Relaxed structures from a DFT study of SiH(NMe2)3 adsorbed on TiN(111), with a full layer of O in the places of the next N, and H on one O in three

They can include metastable forms and reference structures, such as a clean host or a free molecule. Learned potentials proposed many of the starting structures, and made any amorphous part.

A slab (C6H23N39O24SiTi48), relaxed in r2SCAN+rVV10 with the first 48 atoms held:
141
Lattice="10.3475 0 0 -5.1737 8.9612 0 0 0 31" pbc="T T F"
O 1.725 0 5
O 6.898 0 5
O -0.862 1.494 5
O 4.311 1.494 5
O 1.725 2.987 5
O 6.898 2.987 5
O -0.862 4.481 5
O 4.311 4.481 5
O -3.449 5.974 5
O 1.725 5.974 5
O -0.862 7.468 5
O 4.311 7.468 5
Ti 3.449 0 5.95
Ti 8.623 0 5.95
Ti 0.862 1.494 5.95
Ti 6.036 1.494 5.95
Ti -1.725 2.987 5.95
Ti 3.449 2.987 5.95
Ti 0.862 4.481 5.95
Ti 6.036 4.481 5.95
Ti -1.725 5.974 5.95
Ti 3.449 5.974 5.95
Ti -4.311 7.468 5.95
Ti 0.862 7.468 5.95
N 0 0 7.17
N 5.174 0 7.17
N 2.587 1.494 7.17
N 7.761 1.494 7.17
N 0 2.987 7.17
N 5.174 2.987 7.17
N -2.587 4.481 7.17
N 2.587 4.481 7.17
N 0 5.974 7.17
N 5.174 5.974 7.17
N -2.587 7.468 7.17
N 2.587 7.468 7.17
Ti 1.725 0 8.389
Ti 6.898 0 8.389
Ti -0.862 1.494 8.389
Ti 4.311 1.494 8.389
Ti 1.725 2.987 8.389
Ti 6.898 2.987 8.389
Ti -0.862 4.481 8.389
Ti 4.311 4.481 8.389
Ti -3.449 5.974 8.389
Ti 1.725 5.974 8.389
Ti -0.862 7.468 8.389
Ti 4.311 7.468 8.389
N 0.861 1.497 9.615
N 6.034 1.498 9.616
N -1.721 2.987 9.615
N 3.452 2.988 9.616
N 0.86 4.477 9.613
N 6.034 4.476 9.614
N -1.726 5.977 9.616
N 3.447 5.978 9.617
N -4.307 7.468 9.616
N 0.867 7.468 9.616
N -1.727 8.958 9.614
N 3.447 8.959 9.613
Ti 5.173 0 10.84
Ti 2.586 1.492 10.839
Ti 7.758 1.493 10.839
Ti 2.585 4.48 10.84
Ti 7.758 4.479 10.838
Ti 0.001 5.974 10.839
Ti 5.173 5.973 10.839
Ti 5.174 8.959 10.837
Ti 0.001 2.989 10.857
Ti 5.171 2.989 10.856
Ti -2.583 7.467 10.855
Ti 2.59 7.473 10.855
N -0.859 1.5 12.064
N 4.318 1.502 12.068
N 1.712 2.988 12.068
N 6.888 2.987 12.071
N -0.856 4.472 12.065
N 4.32 4.47 12.069
N -3.445 5.983 12.067
N 1.728 5.977 12.071
N -0.876 7.469 12.069
N 4.296 7.467 12.069
N 1.731 8.949 12.069
N -3.446 8.955 12.071
Ti 6.08 1.424 13.249
Ti 3.37 2.987 13.243
Ti -1.685 5.905 13.245
Ti 3.489 5.902 13.249
Ti 0.782 7.465 13.247
Ti 5.953 7.47 13.245
Ti 3.49 0.074 13.255
Ti 8.664 0.071 13.254
Ti 0.888 1.448 13.258
Ti 8.568 2.99 13.254
Ti 0.89 4.528 13.272
Ti 6.081 4.551 13.256
O 2.584 1.488 14.277
O 7.762 1.489 14.274
O -2.585 4.482 14.274
O 2.587 4.478 14.273
O 0.002 5.969 14.273
O 5.174 5.97 14.274
O -0.003 8.955 14.276
O 5.172 8.956 14.272
O -0.015 2.986 14.383
O 5.17 2.982 14.384
O -2.595 7.469 14.377
O 2.586 7.465 14.385
H 5.16 2.977 15.346
H -2.6 7.463 15.339
H 2.586 7.466 15.347
H -0.063 2.996 15.427
H 2.075 2.503 16.294
H 7.804 2.718 16.275
H -0.771 6.868 16.346
H 0.425 0.832 16.503
H 6.562 3.888 16.708
H 1.753 4.176 16.744
H -2.136 5.839 16.816
N 0.12 2.855 17.003
C 1.573 3.139 17.026
C 7.19 3.072 17.1
H 9.182 1.185 17.18
C -1.295 6.423 17.201
C -0.103 1.419 17.256
H 6.531 2.247 17.411
H 1.424 6.553 17.568
H -1.686 7.233 17.834
H 2.006 2.945 18.018
N -0.406 5.565 17.959
N 7.994 3.525 18.212
Si -0.692 3.898 18.184
H 0.254 1.126 18.253
C 0.79 6.238 18.411
H 6.607 4.921 19.003
H 0.538 7.137 18.988
H 1.382 5.581 19.05
C 7.202 4.048 19.308
H -0.063 3.563 19.493
H 6.507 3.285 19.681
H -2.504 4.351 20.138

A slab (C6H23N39O24SiTi48), relaxed in r2SCAN+rVV10 with the first 48 atoms held:
141
Lattice="10.3475 0 0 -5.1737 8.9612 0 0 0 31" pbc="T T F"
O 1.725 0 5
O 6.898 0 5
O -0.862 1.494 5
O 4.311 1.494 5
O 1.725 2.987 5
O 6.898 2.987 5
O -0.862 4.481 5
O 4.311 4.481 5
O -3.449 5.974 5
O 1.725 5.974 5
O -0.862 7.468 5
O 4.311 7.468 5
Ti 3.449 0 5.95
Ti 8.623 0 5.95
Ti 0.862 1.494 5.95
Ti 6.036 1.494 5.95
Ti -1.725 2.987 5.95
Ti 3.449 2.987 5.95
Ti 0.862 4.481 5.95
Ti 6.036 4.481 5.95
Ti -1.725 5.974 5.95
Ti 3.449 5.974 5.95
Ti -4.311 7.468 5.95
Ti 0.862 7.468 5.95
N 0 0 7.17
N 5.174 0 7.17
N 2.587 1.494 7.17
N 7.761 1.494 7.17
N 0 2.987 7.17
N 5.174 2.987 7.17
N -2.587 4.481 7.17
N 2.587 4.481 7.17
N 0 5.974 7.17
N 5.174 5.974 7.17
N -2.587 7.468 7.17
N 2.587 7.468 7.17
Ti 1.725 0 8.389
Ti 6.898 0 8.389
Ti -0.862 1.494 8.389
Ti 4.311 1.494 8.389
Ti 1.725 2.987 8.389
Ti 6.898 2.987 8.389
Ti -0.862 4.481 8.389
Ti 4.311 4.481 8.389
Ti -3.449 5.974 8.389
Ti 1.725 5.974 8.389
Ti -0.862 7.468 8.389
Ti 4.311 7.468 8.389
N 0.861 1.497 9.615
N 6.034 1.498 9.616
N -1.72 2.988 9.616
N 3.453 2.988 9.617
N 0.859 4.477 9.614
N 6.034 4.478 9.613
N -1.726 5.978 9.615
N 3.447 5.979 9.616
N -4.308 7.468 9.616
N 0.865 7.468 9.616
N -1.726 8.958 9.613
N 3.447 8.957 9.614
Ti 5.172 0.001 10.839
Ti 10.346 -0.001 10.839
Ti 2.587 1.492 10.838
Ti 7.76 1.493 10.84
Ti -2.587 4.48 10.839
Ti 2.585 4.482 10.839
Ti -0.002 5.972 10.84
Ti 5.171 5.974 10.838
Ti 0.003 2.986 10.855
Ti 5.176 2.992 10.854
Ti -2.586 7.47 10.858
Ti 2.585 7.47 10.856
N -0.858 1.503 12.067
N 4.314 1.498 12.07
N 1.711 2.989 12.068
N 6.883 2.986 12.069
N -0.858 4.474 12.071
N 4.317 4.469 12.068
N -3.444 5.981 12.066
N 1.731 5.982 12.068
N -0.875 7.467 12.068
N 4.303 7.468 12.072
N -3.442 8.95 12.066
N 1.733 8.951 12.069
Ti 0.903 1.424 13.243
Ti 6.076 1.422 13.249
Ti 3.367 2.985 13.247
Ti 8.544 2.99 13.243
Ti 3.491 5.905 13.249
Ti 0.785 7.467 13.239
Ti 3.477 0.049 13.269
Ti 8.668 0.073 13.257
Ti 0.901 4.555 13.256
Ti 6.076 4.552 13.254
Ti -1.696 5.925 13.268
Ti 5.983 7.468 13.255
O 0.001 0 14.278
O 5.171 0 14.27
O 2.584 1.492 14.272
O 7.759 1.493 14.275
O 2.583 4.479 14.274
O 7.752 4.48 14.272
O -0.003 5.97 14.276
O 5.169 5.967 14.268
O 0.003 2.98 14.378
O 5.171 2.983 14.385
O -2.583 7.462 14.391
O 2.587 7.468 14.384
H 0.001 2.964 15.34
H 5.164 2.974 15.347
H 2.569 7.465 15.346
H -2.59 7.439 15.43
H -0.24 7.84 16.273
H 5.528 7.769 16.307
H -1.788 3.653 16.377
H 1.877 0.582 16.474
H 5.978 6.119 16.742
H 1.082 6.767 16.715
H -0.47 4.762 16.777
C 6.074 7.164 17.034
N -2.849 7.562 17.024
C 0.412 7.555 17.095
H 3.47 0.37 17.206
C -1.247 4.125 17.206
C 2.428 0.054 17.255
H 1.023 8.43 17.361
H 6.428 3.797 17.709
H -0.767 3.338 17.808
N -2.149 4.914 18.021
H 5.62 7.314 18.024
H 2.018 0.336 18.235
Si -1.971 6.598 18.225
N -0.341 7.089 18.237
C 7.073 4.16 18.524
H 1.136 5.798 19.041
H 7.411 3.283 19.09
H 6.464 4.777 19.187
C 0.499 6.646 19.332
H -2.616 6.904 19.534
H 1.155 7.458 19.667
H -0.11 6.333 20.182

A slab (C6H23N39O24SiTi48), relaxed in r2SCAN+rVV10 with the first 48 atoms held:
141
Lattice="10.3475 0 0 -5.1737 8.9612 0 0 0 31" pbc="T T F"
O 1.725 0 5
O 6.898 0 5
O -0.862 1.494 5
O 4.311 1.494 5
O 1.725 2.987 5
O 6.898 2.987 5
O -0.862 4.481 5
O 4.311 4.481 5
O -3.449 5.974 5
O 1.725 5.974 5
O -0.862 7.468 5
O 4.311 7.468 5
Ti 3.449 0 5.95
Ti 8.623 0 5.95
Ti 0.862 1.494 5.95
Ti 6.036 1.494 5.95
Ti -1.725 2.987 5.95
Ti 3.449 2.987 5.95
Ti 0.862 4.481 5.95
Ti 6.036 4.481 5.95
Ti -1.725 5.974 5.95
Ti 3.449 5.974 5.95
Ti -4.311 7.468 5.95
Ti 0.862 7.468 5.95
N 0 0 7.17
N 5.174 0 7.17
N 2.587 1.494 7.17
N 7.761 1.494 7.17
N 0 2.987 7.17
N 5.174 2.987 7.17
N -2.587 4.481 7.17
N 2.587 4.481 7.17
N 0 5.974 7.17
N 5.174 5.974 7.17
N -2.587 7.468 7.17
N 2.587 7.468 7.17
Ti 1.725 0 8.389
Ti 6.898 0 8.389
Ti -0.862 1.494 8.389
Ti 4.311 1.494 8.389
Ti 1.725 2.987 8.389
Ti 6.898 2.987 8.389
Ti -0.862 4.481 8.389
Ti 4.311 4.481 8.389
Ti -3.449 5.974 8.389
Ti 1.725 5.974 8.389
Ti -0.862 7.468 8.389
Ti 4.311 7.468 8.389
N 0.86 1.498 9.616
N 6.034 1.497 9.615
N -1.721 2.988 9.616
N 3.453 2.987 9.616
N 0.861 4.477 9.614
N 6.034 4.477 9.613
N -1.727 5.978 9.616
N 3.448 5.977 9.615
N -4.307 7.468 9.617
N 0.867 7.469 9.616
N -1.726 8.959 9.613
N 3.446 8.958 9.614
Ti -0.001 0.001 10.839
Ti 5.173 -0.001 10.839
Ti 2.584 1.493 10.838
Ti 7.76 1.491 10.84
Ti -2.588 4.482 10.839
Ti 2.586 4.48 10.839
Ti -0.001 5.973 10.84
Ti 5.175 5.972 10.838
Ti -0.002 2.989 10.856
Ti 5.175 2.989 10.858
Ti -2.584 7.472 10.855
Ti 2.59 7.466 10.854
N -0.856 1.502 12.067
N 4.316 1.5 12.066
N 1.716 2.987 12.072
N 6.886 2.986 12.067
N -0.854 4.47 12.069
N 4.319 4.469 12.066
N -3.446 5.978 12.07
N 1.729 5.983 12.067
N -0.877 7.467 12.069
N 4.298 7.469 12.068
N -3.444 8.949 12.069
N 1.729 8.954 12.071
Ti 0.905 1.424 13.25
Ti 8.546 2.986 13.239
Ti 3.49 5.904 13.243
Ti 0.783 7.47 13.242
Ti 5.955 7.465 13.246
Ti 3.489 0.071 13.254
Ti 8.662 0.074 13.256
Ti 6.065 1.444 13.267
Ti 3.397 2.986 13.256
Ti 6.065 4.529 13.269
Ti 0.907 4.553 13.257
Ti -1.685 5.902 13.25
O 5.165 -0.001 14.272
O 2.582 1.487 14.27
O 7.757 1.488 14.275
O 2.587 4.481 14.277
O 7.758 4.479 14.273
O -0.001 5.973 14.275
O 5.171 5.973 14.272
O 5.17 8.959 14.274
O 0.001 2.987 14.384
O 5.18 2.981 14.389
O -2.59 7.464 14.385
O 2.59 7.46 14.377
H -0.014 2.984 15.346
H 2.59 7.444 15.339
H -2.598 7.454 15.347
H 5.186 2.959 15.429
H 7.578 3.295 16.278
H 2.985 3.369 16.31
H 0.757 8.071 16.371
H 4.577 5.087 16.49
H 3.376 1.701 16.73
H 8.871 2.181 16.707
H 7.268 0.187 16.8
C 3.511 2.739 17.031
N 4.95 3.084 17.018
C 8.217 2.976 17.098
H 6.162 4.805 17.216
C 1.287 8.536 17.211
C 5.109 4.529 17.264
H -1.502 3.83 17.391
H -1.415 8.308 17.637
H 1.724 7.741 17.834
N 5.56 0.4 17.99
H 3.066 2.897 18.024
Si 5.795 2.076 18.206
N 7.443 2.502 18.223
H 4.712 4.817 18.247
C -0.777 8.649 18.466
H 8.874 1.143 18.999
H -0.484 7.761 19.042
H 3.794 0.327 19.113
C 8.263 2.003 19.309
H 5.158 2.395 19.517
H -1.403 2.784 19.668
H 7.641 1.688 20.149

A slab (C6H23N39O24SiTi48), relaxed in r2SCAN+rVV10 with the first 48 atoms held:
141
Lattice="10.3475 0 0 -5.1737 8.9612 0 0 0 31" pbc="T T F"
O 1.725 0 5
O 6.898 0 5
O -0.862 1.494 5
O 4.311 1.494 5
O 1.725 2.987 5
O 6.898 2.987 5
O -0.862 4.481 5
O 4.311 4.481 5
O -3.449 5.974 5
O 1.725 5.974 5
O -0.862 7.468 5
O 4.311 7.468 5
Ti 3.449 0 5.95
Ti 8.623 0 5.95
Ti 0.862 1.494 5.95
Ti 6.036 1.494 5.95
Ti -1.725 2.987 5.95
Ti 3.449 2.987 5.95
Ti 0.862 4.481 5.95
Ti 6.036 4.481 5.95
Ti -1.725 5.974 5.95
Ti 3.449 5.974 5.95
Ti -4.311 7.468 5.95
Ti 0.862 7.468 5.95
N 0 0 7.17
N 5.174 0 7.17
N 2.587 1.494 7.17
N 7.761 1.494 7.17
N 0 2.987 7.17
N 5.174 2.987 7.17
N -2.587 4.481 7.17
N 2.587 4.481 7.17
N 0 5.974 7.17
N 5.174 5.974 7.17
N -2.587 7.468 7.17
N 2.587 7.468 7.17
Ti 1.725 0 8.389
Ti 6.898 0 8.389
Ti -0.862 1.494 8.389
Ti 4.311 1.494 8.389
Ti 1.725 2.987 8.389
Ti 6.898 2.987 8.389
Ti -0.862 4.481 8.389
Ti 4.311 4.481 8.389
Ti -3.449 5.974 8.389
Ti 1.725 5.974 8.389
Ti -0.862 7.468 8.389
Ti 4.311 7.468 8.389
N 0.86 1.497 9.616
N 6.035 1.498 9.616
N -1.72 2.988 9.616
N 3.453 2.988 9.616
N 0.86 4.477 9.613
N 6.034 4.478 9.614
N -1.727 5.978 9.616
N 3.448 5.978 9.616
N -4.308 7.469 9.616
N 0.867 7.468 9.615
N -1.727 8.958 9.613
N 3.448 8.958 9.614
Ti 0 -0.001 10.842
Ti 5.174 0 10.836
Ti 2.586 1.493 10.839
Ti 7.761 1.493 10.838
Ti -2.587 4.479 10.839
Ti 2.587 4.48 10.838
Ti 0 5.974 10.836
Ti 5.174 5.974 10.84
Ti 0.001 2.989 10.856
Ti 5.175 2.99 10.855
Ti -2.587 7.47 10.856
Ti 2.588 7.47 10.856
N -0.858 1.502 12.071
N 4.316 1.503 12.066
N 1.712 2.986 12.069
N 6.886 2.988 12.069
N -0.856 4.469 12.068
N 4.318 4.47 12.07
N -3.446 5.983 12.069
N 1.73 5.983 12.067
N -0.874 7.468 12.066
N 4.299 7.468 12.073
N -3.444 8.95 12.071
N 1.732 8.951 12.069
Ti 6.076 1.427 13.246
Ti -1.687 5.907 13.244
Ti 0.783 7.469 13.248
Ti 3.486 0.069 13.251
Ti 8.663 0.07 13.262
Ti 0.903 1.424 13.255
Ti 3.369 2.987 13.251
Ti 8.543 2.986 13.252
Ti 0.902 4.549 13.252
Ti 6.076 4.552 13.259
Ti 3.489 5.907 13.253
Ti 5.957 7.468 13.258
O 2.588 1.491 14.273
O 7.756 1.491 14.274
O 2.584 4.476 14.266
O 7.759 4.478 14.267
O -0.001 5.971 14.268
O 5.172 5.97 14.276
O -0.001 8.959 14.263
O 5.171 8.959 14.274
O -0.002 2.988 14.388
O 5.172 2.983 14.387
O -2.583 7.465 14.385
O 2.582 7.465 14.386
H -2.559 7.459 15.35
H -0.004 2.994 15.351
H 5.171 2.976 15.35
H 2.562 7.459 15.351
H 3.99 0.12 16.416
H 6.426 0.095 16.397
H -1.225 5.825 16.399
H 1.265 5.845 16.377
H -2.919 5.719 16.94
H 2.952 5.668 16.922
H -1.875 4.304 17.022
H 1.857 4.292 16.974
C 1.908 5.381 17.128
C -1.886 5.397 17.155
C 1.239 8.71 17.438
C -1.164 8.731 17.455
H 2.122 8.098 17.631
N 0.032 7.948 17.704
H -2.055 8.132 17.655
H 6.487 0.642 18.078
H 3.957 0.661 18.099
N -1.469 5.79 18.482
N 1.502 5.764 18.461
Si 0.025 6.59 18.761
H 2.19 4.017 19.443
H 3.337 5.365 19.41
H 7.025 5.501 19.435
H -2.241 4.1 19.5
C 2.271 5.113 19.497
C -2.27 5.2 19.53
H 0.036 6.851 20.227
H 1.93 5.43 20.483
H -1.915 5.521 20.509

A slab (C6H23N39O24SiTi48), relaxed in rev-vdW-DF2 with the first 48 atoms held:
141
Lattice="10.362 0 0 -5.181 8.9737 0 0 0 31.0434" pbc="T T F"
O 1.727 0 5.007
O 6.908 0 5.007
O -0.863 1.496 5.007
O 4.317 1.496 5.007
O 1.727 2.991 5.007
O 6.908 2.991 5.007
O -0.863 4.487 5.007
O 4.317 4.487 5.007
O -3.454 5.982 5.007
O 1.727 5.982 5.007
O -0.863 7.479 5.007
O 4.317 7.479 5.007
Ti 3.454 0 5.958
Ti 8.635 0 5.958
Ti 0.863 1.496 5.958
Ti 6.045 1.496 5.958
Ti -1.727 2.991 5.958
Ti 3.454 2.991 5.958
Ti 0.863 4.487 5.958
Ti 6.045 4.487 5.958
Ti -1.727 5.982 5.958
Ti 3.454 5.982 5.958
Ti -4.317 7.479 5.958
Ti 0.863 7.479 5.958
N 0 0 7.18
N 5.181 0 7.18
N 2.591 1.496 7.18
N 7.772 1.496 7.18
N 0 2.991 7.18
N 5.181 2.991 7.18
N -2.591 4.487 7.18
N 2.591 4.487 7.18
N 0 5.982 7.18
N 5.181 5.982 7.18
N -2.591 7.479 7.18
N 2.591 7.479 7.18
Ti 1.727 0 8.401
Ti 6.908 0 8.401
Ti -0.863 1.496 8.401
Ti 4.317 1.496 8.401
Ti 1.727 2.991 8.401
Ti 6.908 2.991 8.401
Ti -0.863 4.487 8.401
Ti 4.317 4.487 8.401
Ti -3.454 5.982 8.401
Ti 1.727 5.982 8.401
Ti -0.863 7.479 8.401
Ti 4.317 7.479 8.401
N 0.862 1.5 9.629
N 6.043 1.5 9.629
N -1.723 2.992 9.629
N 3.457 2.993 9.629
N 0.861 4.484 9.626
N 6.042 4.483 9.627
N -1.728 5.986 9.629
N 3.452 5.987 9.63
N -4.313 7.479 9.629
N 0.868 7.479 9.63
N -1.729 8.971 9.627
N 3.452 8.971 9.627
Ti 5.181 0.001 10.854
Ti 2.589 1.495 10.853
Ti 7.769 1.496 10.854
Ti 0.001 2.993 10.872
Ti 5.179 2.993 10.871
Ti 2.589 4.487 10.854
Ti 7.77 4.486 10.853
Ti 0.001 5.983 10.854
Ti 5.18 5.982 10.853
Ti -2.588 7.478 10.87
Ti 2.594 7.484 10.871
Ti -5.181 8.972 10.852
N -0.86 1.503 12.079
N 4.324 1.505 12.082
N 1.714 2.993 12.081
N 6.898 2.992 12.086
N -0.857 4.478 12.08
N 4.325 4.477 12.083
N -3.45 5.992 12.081
N 1.73 5.986 12.086
N -0.877 7.48 12.083
N 4.302 7.478 12.084
N -3.451 8.968 12.085
N 1.733 8.962 12.084
Ti 3.494 0.074 13.271
Ti 8.676 0.071 13.272
Ti 6.088 1.427 13.266
Ti 0.889 1.451 13.273
Ti 3.374 2.992 13.26
Ti 8.582 2.995 13.273
Ti 0.889 4.534 13.289
Ti 6.089 4.558 13.273
Ti -1.688 5.914 13.261
Ti 3.492 5.911 13.267
Ti 0.784 7.476 13.264
Ti 5.962 7.481 13.263
O 2.588 1.492 14.301
O 7.773 1.492 14.301
O -2.589 4.489 14.301
O 2.59 4.485 14.3
O 0.001 5.979 14.297
O 5.181 5.979 14.301
O -0.003 8.969 14.302
O 5.179 8.97 14.298
O -0.014 2.99 14.413
O 5.176 2.988 14.408
O -2.598 7.481 14.4
O 2.588 7.476 14.412
H 5.166 2.991 15.38
H -2.604 7.473 15.373
H 2.587 7.476 15.385
H -0.042 2.98 15.468
H 7.849 2.685 16.349
H 2.13 2.415 16.352
H -0.738 6.862 16.392
H 0.435 0.769 16.556
H 6.572 3.828 16.811
H 1.83 4.114 16.768
H -2.107 5.836 16.906
N 0.172 2.811 17.058
C 1.633 3.078 17.075
C 7.24 3.027 17.194
H 9.22 1.152 17.279
C -0.068 1.374 17.325
C -1.244 6.418 17.267
H 6.607 2.179 17.525
H 1.509 6.528 17.593
H -1.614 7.238 17.915
N -0.338 5.552 18.005
H 2.068 2.898 18.078
Si -0.632 3.878 18.245
H 0.314 1.079 18.322
N 8.057 3.513 18.288
C 0.869 6.222 18.447
H 0.624 7.136 19.021
H 6.648 4.883 19.115
H 1.463 5.562 19.096
C 7.276 4.017 19.407
H 0.01 3.546 19.56
H 6.604 3.232 19.797
H -2.428 4.339 20.228

A slab (C6H23N39O24SiTi48), relaxed in vdW-DF2 with the first 48 atoms held:
141
Lattice="10.6041 0 0 -5.3021 9.1834 0 0 0 31.7688" pbc="T T F"
O 1.768 0 5.124
O 7.069 0 5.124
O -0.883 1.531 5.124
O 4.418 1.531 5.124
O 1.768 3.061 5.124
O 7.069 3.061 5.124
O -0.883 4.592 5.124
O 4.418 4.592 5.124
O -3.535 6.122 5.124
O 1.768 6.122 5.124
O -0.883 7.653 5.124
O 4.418 7.653 5.124
Ti 3.534 0 6.098
Ti 8.837 0 6.098
Ti 0.883 1.531 6.098
Ti 6.186 1.531 6.098
Ti -1.768 3.061 6.098
Ti 3.534 3.061 6.098
Ti 0.883 4.592 6.098
Ti 6.186 4.592 6.098
Ti -1.768 6.122 6.098
Ti 3.534 6.122 6.098
Ti -4.418 7.653 6.098
Ti 0.883 7.653 6.098
N 0 0 7.348
N 5.302 0 7.348
N 2.651 1.531 7.348
N 7.953 1.531 7.348
N 0 3.061 7.348
N 5.302 3.061 7.348
N -2.651 4.592 7.348
N 2.651 4.592 7.348
N 0 6.122 7.348
N 5.302 6.122 7.348
N -2.651 7.653 7.348
N 2.651 7.653 7.348
Ti 1.768 0 8.597
Ti 7.069 0 8.597
Ti -0.883 1.531 8.597
Ti 4.418 1.531 8.597
Ti 1.768 3.061 8.597
Ti 7.069 3.061 8.597
Ti -0.883 4.592 8.597
Ti 4.418 4.592 8.597
Ti -3.535 6.122 8.597
Ti 1.768 6.122 8.597
Ti -0.883 7.653 8.597
Ti 4.418 7.653 8.597
N 0.881 4.588 9.85
N 3.533 9.18 9.85
N 0.882 1.535 9.852
N 6.184 1.536 9.853
N -1.763 3.062 9.852
N 3.539 3.062 9.852
N 6.183 4.587 9.851
N -1.769 6.126 9.853
N 3.533 6.127 9.853
N -4.413 7.654 9.852
N 0.888 7.653 9.853
N -1.77 9.179 9.85
Ti 5.301 0 11.098
Ti 2.65 1.529 11.098
Ti 7.952 1.531 11.098
Ti 0.002 3.064 11.132
Ti 5.3 3.064 11.129
Ti 2.649 4.592 11.099
Ti 7.952 4.589 11.099
Ti 0.001 6.12 11.1
Ti 5.302 6.122 11.099
Ti -2.647 7.653 11.13
Ti 2.655 7.659 11.128
Ti -5.301 9.182 11.097
N -0.881 1.537 12.361
N 4.423 1.538 12.364
N 1.756 3.063 12.364
N 7.061 3.062 12.366
N -0.878 4.583 12.364
N 4.426 4.583 12.365
N -3.531 6.13 12.364
N 1.77 6.126 12.366
N -0.895 7.655 12.365
N 4.406 7.653 12.365
N -3.531 9.177 12.366
N 1.772 9.172 12.364
Ti 3.58 0.087 13.587
Ti 8.886 0.081 13.584
Ti 0.919 1.47 13.582
Ti 6.235 1.452 13.575
Ti 3.444 3.063 13.572
Ti 8.766 3.067 13.585
Ti 0.919 4.657 13.6
Ti 6.238 4.674 13.588
Ti -1.723 6.044 13.571
Ti 3.579 6.04 13.578
Ti 0.79 7.652 13.577
Ti 6.091 7.658 13.577
O 2.648 1.529 14.612
O 7.953 1.524 14.601
O 2.651 4.591 14.605
O 7.952 4.589 14.612
O 0.002 6.12 14.607
O 5.302 6.12 14.608
O -0.002 9.181 14.609
O 5.299 9.181 14.608
O -0.008 3.058 14.732
O 5.3 3.059 14.723
O -2.657 7.657 14.718
O 2.649 7.651 14.725
H -0.003 3.038 15.743
H 5.305 3.055 15.694
H 2.647 7.65 15.695
H -2.662 7.657 15.688
H 8.299 2.361 16.8
H 2.3 2.779 16.754
H -0.986 6.664 16.789
H 0.892 0.884 16.971
H 6.904 3.354 17.223
H 1.768 4.396 17.219
H -2.261 5.518 17.221
C 1.749 3.346 17.506
C 7.628 2.618 17.614
N 0.333 2.851 17.557
C -1.517 6.203 17.631
H 9.92 0.985 17.763
C 0.335 1.37 17.775
H 7.07 1.714 17.895
H 1.15 6.705 18.188
H -2.039 6.993 18.193
H 2.258 3.225 18.474
N -0.576 5.486 18.505
H 0.8 1.101 18.735
N 8.36 3.152 18.767
Si -0.632 3.774 18.751
C 0.507 6.34 19.005
H 0.101 7.22 19.522
H 6.776 4.336 19.587
H 1.133 5.792 19.71
C 7.472 3.534 19.878
H -0.002 3.556 20.081
H 6.875 2.673 20.201
H 8.053 3.884 20.733
